Crystal record: LiGeBiSe3 (P3m1)

LiGeBiSe3 was modelled from LiGeBiTe3 (P3m1; itself a constructed crystal) by replacing Te by Se.

Method
The geometry is from HSE06 (our DFT code, 420 eV cutoff) under symmetry constraints. Values from r2SCAN (our DFT code) and the machine-learned potential MACE-MPA-0 follow a separate relaxation.

Computing times, on virtual CPUs of a shared AMD EPYC server
Method | k-points | One run
HSE06 (our DFT code) | 7×7×2 | 47 s on 2 CPUs
r2SCAN (our DFT code) | 7×7×2 | 26 s on 1 CPU
MS2 (GPAW) | 7×7×2 | not given
SCAN0 (VASP) | 4×4×1 | not given
MACE-MPA-0 | n/a | under 1 s on 1 CPU
One run is the wall time to compute the 6-atom cell from scratch, at fixed geometry with those k-points, plus any analysis of its bands, orbitals and charges, which differs between methods.

Spin-orbit coupling is left out of the properties listed below, though the crystal holds Bi.

Structure
The crystal is trigonal, P3m1 (No. 156), with a = 4.049 Å, c = 10.061 Å. Its sites are Li 1a (0, 0, 0.0063); Ge 1c (2/3, 1/3, 0.6978); Se 1a (0, 0, 0.5017), 1b (1/3, 2/3, 0.8323), 1c (2/3, 1/3, 0.1524); Bi 1b (1/3, 2/3, 0.3305). Li has 6 Se at 2.76 to 2.92 Å; Ge has 6 Se at 2.70 to 3.06 Å; Bi has 6 Se at 2.90 to 2.95 Å.

Properties
Band gap (eV): HSE06 gives 1.35, r2SCAN gives 1.20
Formation energy (eV/atom): HSE06 gives −0.553, r2SCAN gives −0.579, MACE-MPA-0 gives −0.555
Volume per atom (Å³): HSE06 gives 23.80, r2SCAN gives 24.03, MACE-MPA-0 gives 24.32
Bulk modulus (GPa): HSE06 gives 39, r2SCAN gives 39, MACE-MPA-0 gives 36
Harmonic-mean electron mass (m_e): r2SCAN gives 0.284
Harmonic-mean hole mass (m_e): r2SCAN gives 0.74

In HSE06 the gap is nearly direct. GAM in the program VASP disagrees on the volume per atom, giving 27.37 Å³. PBEsol in our DFT code disagrees on the harmonic-mean hole mass, giving 0.43 m_e.

Stability
At 0 K, PBEsol in our DFT code finds no imaginary vibration at the zone centre, though GAM in the program VASP finds it unstable against strain.